Relaxed structures: I41/amd TiO2(101) on Cmcm NaAlF4(010)

2 cells of TiO2(101) on 2 of NaAlF4(010), with [010] along [100]; the film is strained by +1.8% and −4.7% in the plane and +1.9% along its normal. The learned potential PET-MAD placed the film on the substrate, for up to three pairs of terminations. DFT then relaxed up to 6 Å on each side of the interface, with the rest of the substrate held and the rest of the film rigid, and the same atoms of each slab alone.

The interface (12 Al, 48 F, 12 Na, 48 O and 24 Ti atoms), relaxed in r2SCAN+rVV10:
144
Lattice="3.6063 0 0 0 10.4296 0 0 0 56" pbc="T T F"
Na 1.801 3.917 6.85
Na 1.801 9.132 6.85
F 3.605 0.036 6.858
F 3.606 2.583 6.868
F 3.605 5.251 6.858
F 3.606 7.798 6.868
Al 3.606 1.304 8.073
Al 3.606 6.519 8.073
F 1.802 1.302 8.167
F 1.802 6.516 8.167
F 3.604 2.602 9.379
F 0 5.211 9.371
F 3.604 7.816 9.379
F 0 10.426 9.371
Al 0.001 3.911 10.647
F 1.803 3.912 10.581
Al 0.001 9.126 10.647
F 1.803 9.127 10.581
F 0 2.666 11.909
F 0 5.156 11.909
F 0 7.881 11.909
F 0 10.371 11.909
Na 1.803 1.304 12.263
Na 1.803 6.518 12.263
Na 0 3.911 13.878
Na 0 9.126 13.878
F 1.803 0.059 14.231
F 1.803 2.549 14.231
F 1.803 5.274 14.231
F 1.803 7.764 14.231
Al 1.803 1.304 15.495
Al 1.803 6.518 15.495
F 0 1.304 15.559
F 0 6.518 15.559
F 1.803 0 16.762
F 1.803 2.607 16.762
F 1.803 5.215 16.762
F 1.803 7.822 16.762
F 0 3.911 17.965
Al 1.803 3.911 18.028
F 0 9.126 17.965
Al 1.803 9.126 18.028
F 1.803 2.666 19.292
F 1.803 5.156 19.292
F 1.803 7.881 19.292
F 1.803 10.371 19.292
Na 0 1.304 19.646
Na 0 6.518 19.646
Na 1.803 3.911 21.261
Na 1.803 9.126 21.261
F 0 0.059 21.614
F 0 2.549 21.614
F 0 5.274 21.614
F 0 7.764 21.614
Al 0 1.304 22.877
F 1.804 1.307 22.942
F 1.802 6.521 22.942
Al 3.605 6.519 22.877
F 0.003 5.212 24.145
F 3.602 10.426 24.144
F 0.007 2.6 24.163
F 3.598 7.814 24.163
Al 0.009 3.917 25.443
F 1.813 3.913 25.356
F 1.79 9.127 25.356
Al 3.595 9.132 25.443
F 0.006 2.678 26.689
F 0.032 5.177 26.666
F 3.599 7.892 26.688
F 3.573 10.392 26.665
Na 1.792 1.29 26.759
Na 1.812 6.505 26.753
O 0.975 1.506 28.965
O 2.61 6.722 28.965
O 2.648 3.773 29.46
O 0.935 8.989 29.462
Ti 0.843 3.171 29.694
Ti 2.74 8.386 29.695
Ti 0.934 0.403 30.448
Ti 2.65 5.617 30.447
O 0.849 5.11 30.475
O 2.734 10.325 30.475
O 0.85 2.288 31.267
O 2.733 7.502 31.268
O 0.916 0.121 32.482
O 2.667 5.335 32.482
Ti 0.887 1.884 33.214
Ti 2.696 7.099 33.214
O 2.687 2.38 33.322
O 0.896 7.595 33.322
O 0.886 3.811 33.99
O 2.697 9.025 33.99
Ti 2.693 4.29 34.116
Ti 0.889 9.505 34.116
O 0.89 0.867 34.83
O 2.693 6.082 34.83
O 2.695 3.915 36.048
O 0.892 9.13 36.048
Ti 0.892 0.493 36.761
Ti 2.695 5.708 36.761
O 2.693 0.959 36.916
O 0.89 6.174 36.916
O 0.89 2.401 37.546
O 2.693 7.616 37.546
Ti 2.693 2.865 37.701
Ti 0.889 8.08 37.701
O 2.693 4.657 38.415
O 0.89 9.872 38.415
O 2.695 2.491 39.633
O 0.892 7.705 39.633
Ti 2.695 4.283 40.346
Ti 0.892 9.498 40.346
O 0.89 4.749 40.501
O 2.693 9.964 40.501
O 0.89 0.976 41.13
O 2.693 6.191 41.13
Ti 2.693 1.44 41.285
Ti 0.889 6.655 41.285
O 2.693 3.232 41.999
O 0.89 8.447 41.999
O 2.695 1.066 43.217
O 0.892 6.281 43.217
Ti 2.695 2.858 43.93
Ti 0.892 8.073 43.93
O 0.89 3.324 44.086
O 2.693 8.539 44.086
O 2.693 4.778 44.694
O 0.89 9.993 44.694
Ti 2.693 0.05 44.819
Ti 0.89 5.265 44.819
O 2.692 1.794 45.572
O 0.888 7.009 45.572
O 0.892 4.819 46.759
O 2.695 10.034 46.759
Ti 2.693 1.452 47.632
O 0.889 1.975 47.577
Ti 0.89 6.667 47.632
O 2.692 7.19 47.577
Ti 0.891 3.904 48.302
Ti 2.694 9.118 48.302
O 2.693 3.315 48.616
O 0.89 8.53 48.616
O 2.692 0.337 49.093
O 0.889 5.551 49.093

The strained slab of I41/amd TiO2(101) alone (48 O and 24 Ti atoms), relaxed in r2SCAN+rVV10:
72
Lattice="3.6063 0 0 0 10.4296 0 0 0 33.6" pbc="T T F"
O 0.896 1.628 6.735
O 2.699 6.848 6.725
O 2.698 3.856 7.232
O 0.894 9.076 7.229
Ti 0.895 3.262 7.524
Ti 2.696 8.48 7.52
Ti 0.894 0.505 8.198
O 0.895 5.215 8.234
Ti 2.698 5.726 8.191
O 2.697 10.427 8.242
O 0.893 2.352 9.072
O 2.695 7.569 9.066
O 0.891 0.151 10.258
O 2.696 5.365 10.254
Ti 0.89 1.891 11.011
Ti 2.693 7.105 11.008
O 2.693 2.391 11.127
O 0.89 7.609 11.113
O 0.889 3.838 11.771
O 2.692 9.048 11.775
Ti 2.691 4.303 11.9
Ti 0.888 9.518 11.9
O 0.888 0.88 12.615
O 2.692 6.095 12.615
O 2.693 3.929 13.833
O 0.89 9.143 13.833
Ti 0.89 0.506 14.545
Ti 2.693 5.721 14.545
O 2.692 0.972 14.701
O 0.888 6.187 14.701
O 0.889 2.414 15.33
O 2.692 7.629 15.33
Ti 2.691 2.878 15.485
Ti 0.888 8.093 15.485
O 2.692 4.67 16.199
O 0.888 9.885 16.199
O 2.693 2.504 17.417
O 0.89 7.719 17.417
Ti 2.693 4.296 18.13
Ti 0.89 9.511 18.13
O 0.888 4.762 18.285
O 2.692 9.977 18.285
O 0.889 0.99 18.915
O 2.692 6.204 18.915
Ti 2.691 1.454 19.069
Ti 0.888 6.668 19.069
O 2.692 3.245 19.784
O 0.888 8.46 19.784
O 2.693 1.079 21.002
O 0.89 6.294 21.002
Ti 2.693 2.872 21.714
Ti 0.89 8.086 21.714
O 0.888 3.337 21.87
O 2.692 8.552 21.87
O 2.692 4.792 22.479
O 0.889 10.006 22.479
Ti 2.692 0.064 22.604
Ti 0.889 5.278 22.604
O 2.69 1.807 23.357
O 0.887 7.022 23.357
O 0.89 4.833 24.543
O 2.693 10.047 24.543
Ti 2.691 1.466 25.416
O 0.888 1.988 25.361
Ti 0.888 6.68 25.416
O 2.691 7.203 25.361
Ti 0.889 3.917 26.086
Ti 2.692 9.132 26.086
O 2.692 3.329 26.401
O 0.889 8.543 26.401
O 2.69 0.35 26.877
O 0.887 5.564 26.877
